Relaxed structures: I4mm Pb2ZrTiO6(100) [perovskite (110)] on Ia-3 La2O3(110)

2 cells of Pb2ZrTiO6(100) on 1 of La2O3(110), with [01-1] along [1-1-1]; the film is strained by −0.3% and −3.3% in the plane and +1.8% along its normal. The learned potential PET-MAD placed the film on the substrate, for up to three pairs of terminations. DFT then relaxed up to 6 Å on each side of the interface, with the rest of the substrate held and the rest of the film rigid, and the same atoms of each slab alone.

The interface (40 La, 144 O, 28 Pb, 14 Ti and 14 Zr atoms), relaxed in r2SCAN+rVV10:
240
Lattice="9.8162 0 0 -3.2721 9.2548 0 0 0 51.84" pbc="T T F"
O 0.89 4.561 6.515
La 4.711 0.272 6.571
O 4.1 2.507 6.583
O 7.115 6.402 6.715
La 1.665 2.4 6.802
La 4.948 6.988 6.776
O 2.652 7.501 6.794
La -1.365 4.477 6.961
O 2.568 0.045 7.126
O -0.659 2.122 7.052
La 1.816 5.771 8.291
O 5.627 0.937 8.544
O 4.325 5.663 8.498
O 5.628 8.332 8.458
La -1.796 7.83 8.581
La 4.753 3.272 8.678
O 2.262 3.368 8.822
O 7.13 3.611 8.773
O -0.551 5.779 8.775
La 8.031 1.32 8.889
O 2.236 6.903 10.438
O -0.788 9.168 10.373
La 4.723 7.082 10.47
O -0.532 2.456 10.596
La 4.898 0.006 10.675
La -1.616 4.638 10.676
O 7.094 6.813 10.726
La 1.826 2.185 10.886
O 4.312 2.358 10.885
O 7.343 0.053 10.968
La -1.45 7.966 12.427
O 7.095 3.458 12.498
O 4.314 5.945 12.512
O -0.551 5.642 12.587
La 8.367 1.421 12.655
O 2.231 3.675 12.723
La 1.822 6.048 12.655
O 0.895 0.901 12.813
O 0.895 8.362 12.798
La 4.722 3.602 12.884
La 7.994 4.759 14.431
O -2.488 7.166 14.448
O 4.167 9.246 14.359
O 4.056 2.019 14.569
La 1.636 2.314 14.659
O -0.784 2.609 14.749
La 4.908 6.941 14.659
O 2.488 6.716 14.87
La 1.822 9.123 14.887
O 5.649 4.636 14.959
La 8.367 1.025 16.434
O 2.377 3.726 16.505
O -0.895 5.52 16.52
O 1.041 0.953 16.595
La 4.722 3.207 16.663
La -1.823 7.834 16.663
O 0.551 8.241 16.731
O 5.993 1.169 16.82
O 5.503 7.937 16.805
La 1.45 5.916 16.891
La 1.45 2.446 18.438
O 5.76 4.558 18.366
O 8.775 2.271 18.456
O 2.721 7.071 18.577
La 4.908 0 18.666
La -1.636 4.627 18.666
O 3.823 2.184 18.756
La 5.095 6.809 18.895
O -2.231 6.984 18.877
O 0.784 4.697 18.967
O 6.021 1.006 20.39
O 0.624 8.024 20.538
O 1.017 1.345 20.602
La 5.17 3.363 20.562
La 1.829 5.984 20.64
La 8.345 1.415 20.693
O 7.619 3.732 20.795
O 4.132 5.564 20.78
La -1.779 8.281 20.827
O 5.558 8.231 20.904
La 4.824 0.109 22.315
O 3.844 2.474 22.349
O 0.865 4.702 22.598
O -2.235 6.743 22.622
La 5.065 6.68 22.678
O 2.703 7.289 22.841
O 2.491 0.028 22.862
O -0.673 2.139 22.916
La 1.619 2.233 22.916
O 5.837 4.569 22.884
O 6.453 1.602 23.009
La 8.169 4.369 22.966
La 4.984 3.098 24.327
La 7.974 0.913 24.43
La 1.747 5.832 24.373
La -1.539 7.919 24.477
O 2.581 3.276 25.298
O 4.121 5.5 25.294
O 5.864 7.938 25.287
O 0.938 0.859 25.4
O 7.402 3.147 25.358
O -0.704 5.658 25.434
O 0.783 7.815 25.449
O 5.734 1.023 25.683
Pb -0.496 3.536 26.639
Pb 6.048 5.857 26.636
Pb 2.845 1.218 26.763
Pb 2.742 8.197 26.754
O 8.143 1.036 26.893
O 5.021 3.338 26.924
Zr 3.193 4.451 26.928
O 1.617 5.664 26.87
Ti 6.447 2.159 27.028
Ti -0.078 6.741 26.969
O -1.572 7.86 26.988
Zr 6.47 9.12 26.977
O 7.536 3.303 28.187
O 0.946 7.921 28.201
O 0.98 1.022 28.348
O 4.245 5.672 28.298
O -0.634 5.613 28.396
O 5.892 1.052 28.462
O 2.563 3.242 28.456
O 5.822 7.879 28.467
Ti 1.53 2.115 29.809
Pb 4.581 3.256 29.836
Zr 8.073 4.43 29.788
O 6.573 5.716 29.85
Ti 4.798 6.735 29.772
Pb -1.969 7.851 29.814
O 3.408 7.957 29.841
Zr 1.518 9.062 29.809
Pb 7.897 0.914 29.897
O 3.3 1.094 29.859
O 0.149 3.331 29.874
Pb 1.352 5.546 29.866
O 4.165 5.546 31.144
O 0.903 0.933 31.17
O 7.39 3.14 31.247
O 2.534 3.179 31.238
O 0.846 7.767 31.247
O 5.796 7.808 31.236
O 5.814 0.885 31.311
O -0.731 5.512 31.311
O 8.081 0.896 32.678
Pb 3.163 1.261 32.702
Ti 6.529 2.241 32.689
O 4.914 3.126 32.686
Pb -0.097 3.62 32.691
Zr 3.249 4.539 32.688
O 1.536 5.524 32.678
Pb 6.435 5.889 32.702
Ti -0.015 6.869 32.689
O -1.63 7.753 32.686
Pb 3.175 8.247 32.691
Zr 6.521 9.166 32.688
O 5.81 0.88 34.053
O 2.482 3.14 34.141
O 7.395 3.139 34.12
O -0.735 5.507 34.053
O 0.851 7.767 34.12
O 5.754 7.767 34.141
O 0.905 0.885 34.205
O 4.177 5.512 34.205
O 3.172 0.896 35.572
Pb 8.071 1.261 35.596
Ti 1.621 2.241 35.583
O 0.006 3.126 35.58
Pb 4.811 3.62 35.585
Zr 8.157 4.539 35.582
O 6.444 5.524 35.572
Pb 1.527 5.889 35.596
Ti 4.893 6.869 35.583
O 3.278 7.753 35.58
Pb -1.733 8.247 35.585
Zr 1.613 9.166 35.582
O 0.902 0.88 36.947
O 4.174 5.507 36.947
O 2.487 3.139 37.014
O 7.39 3.14 37.035
O 0.846 7.767 37.035
O 5.759 7.767 37.014
O 5.814 0.885 37.099
O -0.731 5.512 37.099
O 8.081 0.896 38.466
Pb 3.163 1.261 38.49
Ti 6.529 2.241 38.477
O 4.914 3.126 38.474
Pb -0.097 3.62 38.479
Zr 3.249 4.539 38.476
O 1.536 5.524 38.466
Pb 6.435 5.889 38.49
Ti -0.015 6.869 38.477
O -1.63 7.753 38.474
Pb 3.175 8.247 38.479
Zr 6.521 9.166 38.476
O 5.81 0.88 39.841
O -0.735 5.507 39.841
O 2.482 3.14 39.929
O 7.395 3.139 39.908
O 0.851 7.767 39.908
O 5.754 7.767 39.929
O 0.905 0.885 39.993
O 4.177 5.512 39.993
Pb 8.185 1.245 41.229
Pb 1.641 5.873 41.229
O 3.188 0.92 41.38
Ti 1.626 2.203 41.388
O -0.016 3.104 41.356
Pb 4.854 3.627 41.407
Zr -1.613 4.561 41.412
O 6.46 5.548 41.38
Ti 4.898 6.83 41.388
O 3.257 7.732 41.356
Pb -1.69 8.255 41.407
Zr 1.66 9.189 41.412
O 7.271 3.038 42.593
O 2.485 3.342 42.626
O 0.727 7.666 42.593
O 5.757 7.97 42.626
O 0.946 0.962 42.864
O 4.218 5.589 42.864
O 5.673 0.743 43.111
O -0.871 5.371 43.111
Ti 6.68 2.362 44.177
Zr 3.095 4.298 44.243
Ti 0.136 6.99 44.177
Zr 6.367 8.926 44.243
Pb 3.28 1.095 44.338
O 4.904 3.103 44.324
Pb 6.552 5.722 44.338
O -1.641 7.73 44.324
O 8.028 0.927 44.428
Pb -0.072 3.431 44.355
O 1.484 5.554 44.428
Pb 3.201 8.059 44.355
O 7.511 3.494 45.261
O 0.967 8.122 45.261
O 2.26 2.929 45.359
O 5.533 7.556 45.359

The strained slab of I4mm Pb2ZrTiO6(100) [perovskite (110)] alone (84 O, 28 Pb, 14 Ti and 14 Zr atoms), relaxed in r2SCAN+rVV10:
140
Lattice="9.8162 0 0 -3.2721 9.2548 0 0 0 33.6" pbc="T T F"
O 5.59 0.815 7.132
O 1.116 1.277 7.064
O -0.954 5.442 7.131
O 4.388 5.904 7.063
O 8.192 1.127 7.924
O 1.647 5.753 7.922
Pb -0.121 3.326 8.002
Pb 3.151 7.954 8.002
Zr 0.103 0.026 8.131
Pb 3.213 0.929 8.098
O 5.099 3.365 8.123
Zr 3.375 4.654 8.13
Pb 6.486 5.557 8.098
O -1.444 7.994 8.123
Ti 6.42 1.946 8.206
Ti -0.124 6.573 8.205
O 7.644 3.403 9.257
O 1.1 8.03 9.258
O 2.374 3.115 9.432
O 5.647 7.742 9.432
O 0.684 0.858 9.825
O 6.007 1.14 9.792
O 3.955 5.486 9.825
O -0.537 5.767 9.791
O 3.184 0.9 10.866
Ti 1.646 2.232 10.928
O 6.456 5.527 10.866
Ti 4.918 6.859 10.929
Zr 8.154 4.462 10.966
Zr 1.609 9.09 10.967
Pb 8.064 1.084 11.123
O 0.096 3.24 11.054
Pb 4.796 3.554 11.059
Pb 1.52 5.713 11.122
O 3.37 7.869 11.056
Pb -1.749 8.181 11.059
O 2.582 3.197 12.342
O 5.855 7.824 12.342
O 7.399 3.139 12.445
O 0.854 7.766 12.445
O 1.009 0.935 12.465
O 5.822 0.884 12.508
O -0.722 5.511 12.508
O 4.281 5.563 12.465
O 8.089 0.895 13.876
Pb 3.171 1.26 13.899
Ti 6.538 2.24 13.887
O 4.922 3.125 13.884
Pb -0.088 3.619 13.889
Zr 3.257 4.538 13.885
O 1.545 5.523 13.876
Pb 6.443 5.888 13.899
Ti -0.007 6.868 13.887
O -1.622 7.753 13.884
Pb 3.184 8.246 13.889
Zr 6.529 9.165 13.885
O 5.818 0.879 15.251
O 2.491 3.139 15.339
O 7.404 3.139 15.318
O -0.726 5.506 15.251
O 0.86 7.766 15.318
O 5.763 7.766 15.339
O 0.914 0.884 15.402
O 4.186 5.511 15.402
O 3.181 0.895 16.77
Pb 8.079 1.26 16.794
Ti 1.629 2.24 16.781
O 0.014 3.125 16.778
Pb 4.82 3.619 16.783
Zr 8.165 4.538 16.779
O 6.453 5.523 16.77
Pb 1.535 5.888 16.794
Ti 4.902 6.868 16.781
O 3.286 7.753 16.778
Pb -1.724 8.246 16.783
Zr 1.621 9.165 16.779
O 0.91 0.879 18.145
O 4.182 5.506 18.145
O 2.496 3.139 18.212
O 7.399 3.139 18.233
O 0.854 7.766 18.233
O 5.768 7.766 18.212
O 5.822 0.884 18.296
O -0.722 5.511 18.296
O 8.089 0.895 19.664
Pb 3.171 1.26 19.688
Ti 6.538 2.24 19.675
O 4.922 3.125 19.672
Pb -0.088 3.619 19.677
Zr 3.257 4.538 19.673
O 1.545 5.523 19.664
Pb 6.443 5.888 19.688
Ti -0.007 6.868 19.675
O -1.622 7.753 19.672
Pb 3.184 8.246 19.677
Zr 6.529 9.165 19.673
O 5.818 0.879 21.038
O -0.726 5.506 21.038
O 2.491 3.139 21.127
O 7.404 3.139 21.106
O 0.86 7.766 21.106
O 5.763 7.766 21.127
O 0.914 0.884 21.19
O 4.186 5.511 21.19
Pb 8.194 1.244 22.427
Pb 1.65 5.872 22.427
O 3.197 0.919 22.578
Ti 1.634 2.201 22.586
O -0.007 3.103 22.554
Pb 4.862 3.626 22.604
Zr -1.604 4.56 22.61
O 6.469 5.547 22.578
Ti 4.906 6.829 22.586
O 3.265 7.731 22.554
Pb -1.682 8.254 22.604
Zr 1.668 9.188 22.61
O 7.279 3.037 23.791
O 2.493 3.341 23.824
O 0.735 7.665 23.791
O 5.765 7.968 23.824
O 0.954 0.961 24.061
O 4.226 5.588 24.061
O 5.681 0.742 24.309
O -0.863 5.37 24.309
Ti 6.688 2.361 25.375
Zr 3.103 4.298 25.44
Ti 0.144 6.989 25.375
Zr 6.375 8.925 25.44
Pb 3.288 1.093 25.536
O 4.912 3.102 25.522
Pb 6.561 5.721 25.536
O -1.632 7.729 25.522
O 8.037 0.926 25.626
Pb -0.063 3.43 25.553
O 1.492 5.553 25.626
Pb 3.209 8.058 25.553
O 7.519 3.493 26.459
O 0.975 8.121 26.459
O 2.269 2.928 26.557
O 5.541 7.555 26.557

The interface (40 La, 144 O, 28 Pb, 14 Ti and 14 Zr atoms), relaxed in r2SCAN+rVV10:
240
Lattice="9.8162 0 0 -3.2721 9.2548 0 0 0 53.76" pbc="T T F"
O 5.573 0.933 7.335
La 1.867 5.608 7.284
O 5.866 8.563 7.381
La 4.71 3.201 7.524
O 4.21 5.542 7.467
La -1.835 7.83 7.492
O -0.43 5.976 7.575
La 7.859 1.274 7.686
O 2.182 3.456 7.687
O 6.941 3.511 7.782
O -0.828 9.176 9
La 4.751 7.072 9.082
O 2.235 6.875 9.165
O -0.577 2.401 9.31
La -1.573 4.601 9.305
O 7.155 6.83 9.405
La 1.604 9.248 9.356
La 1.767 2.192 9.618
O 4.268 2.349 9.637
O 7.274 0.117 9.652
O 7.106 3.474 11.228
O 4.337 5.976 11.218
La -1.453 7.955 11.196
O -0.543 5.659 11.338
La 8.341 1.429 11.393
La 1.822 6.041 11.395
O 0.886 0.883 11.545
O 2.224 3.686 11.466
O 0.866 8.359 11.53
La 4.739 3.617 11.603
La 7.994 4.759 13.147
O 4.167 9.246 13.075
O -2.488 7.166 13.164
O 4.056 2.019 13.285
La 1.636 2.314 13.375
La 4.908 6.941 13.375
O -0.784 2.609 13.465
O 2.488 6.716 13.586
La 1.822 9.123 13.603
O 5.649 4.636 13.675
La 8.367 1.025 15.15
O 2.377 3.726 15.221
O -0.895 5.52 15.236
O 1.041 0.953 15.311
La 4.722 3.207 15.379
La -1.823 7.834 15.379
O 0.551 8.241 15.447
O 5.993 1.169 15.536
O 5.503 7.937 15.521
La 1.45 5.916 15.607
O 5.76 4.558 17.082
O 8.775 2.271 17.172
La 1.45 2.446 17.154
O 2.721 7.071 17.293
La 4.908 0 17.382
La -1.636 4.627 17.382
O 3.823 2.184 17.472
La 5.095 6.809 17.611
O -2.231 6.984 17.593
O 0.784 4.697 17.683
O 1.041 1.318 19.243
La 5.095 3.339 19.158
O 0.551 8.085 19.229
O 5.993 1.014 19.318
La 8.367 1.421 19.386
La 1.822 6.048 19.386
O 7.439 3.735 19.529
O 4.167 5.529 19.544
O 5.503 8.302 19.454
La -1.823 8.23 19.614
O 0.85 4.593 21.069
La 4.725 0.145 21.171
O 4.097 2.543 21.231
O 7.295 6.63 21.311
La 1.649 2.278 21.416
La 4.894 6.967 21.381
O 2.488 7.259 21.463
O -0.89 9.229 21.512
La -1.454 4.471 21.629
O 9.029 2.04 21.726
La 1.82 5.701 23.165
O 5.709 0.941 23.335
O 4.357 5.547 23.258
La -1.848 7.923 23.328
O 5.592 8.325 23.374
La 4.763 3.215 23.453
O 2.279 3.429 23.486
O -0.565 5.884 23.514
O 7.18 3.635 23.626
La 7.997 1.293 23.865
O 2.521 0.462 24.234
O 2.303 6.963 25.048
La 4.697 6.915 25.158
La 1.413 9.12 25.28
La 1.834 2.288 25.408
La -1.53 4.843 25.356
O -2.436 7.099 25.642
O -0.596 2.528 25.688
O 4.213 2.377 25.759
O 3.91 9.133 25.756
O 5.849 5.061 26.466
O 0.777 4.491 26.674
O -0.481 9.121 26.907
Pb -2.7 8.776 27.078
Pb 5.779 2.824 27.402
O 5.163 0.346 27.793
O 8.053 1.557 27.829
O 4.992 7.263 27.766
Zr 3.866 9.098 27.814
Zr -0.322 3.084 27.909
O 8.127 4.716 27.932
Pb 2.677 4.757 27.945
O 1.646 2.104 27.959
Ti 6.333 5.869 28.057
Pb -0.056 6.629 28.227
Ti 3.253 1.018 28.275
O -2.321 7.235 28.881
O 4.122 2.498 29.178
O 0.957 4.466 29.376
O 5.664 4.892 29.415
O 2.431 6.723 29.474
O 2.785 0.026 29.66
O -0.689 2.514 29.929
O 4.002 9.133 29.858
O -0.137 6.649 30.659
Pb 1.495 2.554 30.85
Ti 1.635 5.811 30.837
Pb 4.647 7.2 30.828
Ti 8.166 1.245 30.921
O 6.511 2.202 30.933
Zr 4.868 3.536 30.885
Zr -1.722 8.136 30.928
O 6.449 9.217 30.924
Pb -1.592 4.65 31.047
Pb 5.019 0.174 31.073
O 3.125 4.545 31.051
O 0.659 4.466 32.145
O 2.336 6.796 32.321
O 4.077 2.121 32.356
O 5.772 4.494 32.419
O 7.349 6.749 32.356
O -0.772 9.121 32.419
O 4.118 9.164 32.359
O 8.883 2.078 32.508
Pb 9.666 0.243 33.81
Ti 3.216 1.223 33.797
O 1.601 2.108 33.794
Pb 6.406 2.602 33.8
Zr -0.064 3.521 33.796
O 8.039 4.505 33.787
Pb 3.122 4.87 33.81
Ti 6.488 5.85 33.797
O 4.873 6.735 33.794
Pb -0.138 7.229 33.8
Zr 3.208 8.148 33.796
O 1.495 9.133 33.787
O 4.082 2.121 35.228
O 8.985 2.121 35.25
O 5.769 4.489 35.161
O 2.441 6.749 35.25
O 7.354 6.748 35.228
O -0.775 9.116 35.161
O 0.864 4.494 35.313
O 4.136 9.121 35.313
Pb 4.758 0.243 36.704
Ti 8.124 1.223 36.691
O 6.509 2.108 36.688
Pb 1.498 2.602 36.694
Zr 4.844 3.521 36.69
O 3.131 4.505 36.681
Pb 8.03 4.87 36.704
Ti 1.58 5.85 36.691
O -0.035 6.735 36.688
Pb 4.77 7.229 36.694
Zr -1.7 8.148 36.69
O 6.403 9.133 36.681
O 4.077 2.121 38.144
O 8.99 2.121 38.122
O 0.861 4.489 38.055
O 2.446 6.748 38.122
O 7.349 6.749 38.144
O 4.133 9.116 38.055
O 5.772 4.494 38.207
O -0.772 9.121 38.207
Pb 9.666 0.243 39.598
Ti 3.216 1.223 39.586
O 1.601 2.108 39.582
Pb 6.406 2.602 39.588
Zr -0.064 3.521 39.584
O 8.039 4.505 39.575
Pb 3.122 4.87 39.598
Ti 6.488 5.85 39.586
O 4.873 6.735 39.582
Pb -0.138 7.229 39.588
Zr 3.208 8.148 39.584
O 1.495 9.133 39.575
O 5.769 4.489 40.949
O -0.775 9.116 40.949
O 4.082 2.121 41.016
O 8.985 2.121 41.038
O 2.441 6.749 41.038
O 7.354 6.748 41.016
O 0.864 4.494 41.101
O 4.136 9.121 41.101
Pb 4.872 0.227 42.337
Pb -1.672 4.854 42.337
Ti 8.129 1.184 42.497
O 6.488 2.086 42.465
Pb 1.541 2.609 42.515
Zr 4.891 3.543 42.52
O 3.147 4.529 42.488
Ti 1.585 5.811 42.497
O -0.057 6.713 42.465
Pb 4.813 7.236 42.515
Zr -1.653 8.17 42.52
O 6.419 9.157 42.488
O 3.958 2.02 43.701
O 8.988 2.324 43.735
O 7.23 6.647 43.701
O 2.443 6.951 43.735
O 0.905 4.571 43.972
O 4.177 9.198 43.972
O 5.632 4.352 44.22
O -0.912 8.98 44.22
Ti 3.367 1.344 45.285
Ti 6.639 5.971 45.285
Pb 9.783 0.076 45.446
O 1.59 2.084 45.433
Zr -0.218 3.28 45.351
Pb 3.239 4.704 45.446
O 4.862 6.712 45.433
Zr 3.054 7.907 45.351
Pb 6.432 2.413 45.464
O 7.987 4.536 45.537
Pb -0.113 7.04 45.464
O 1.443 9.164 45.537
O 4.198 2.476 46.37
O -2.346 7.103 46.37
O 8.764 1.91 46.467
O 2.219 6.537 46.467
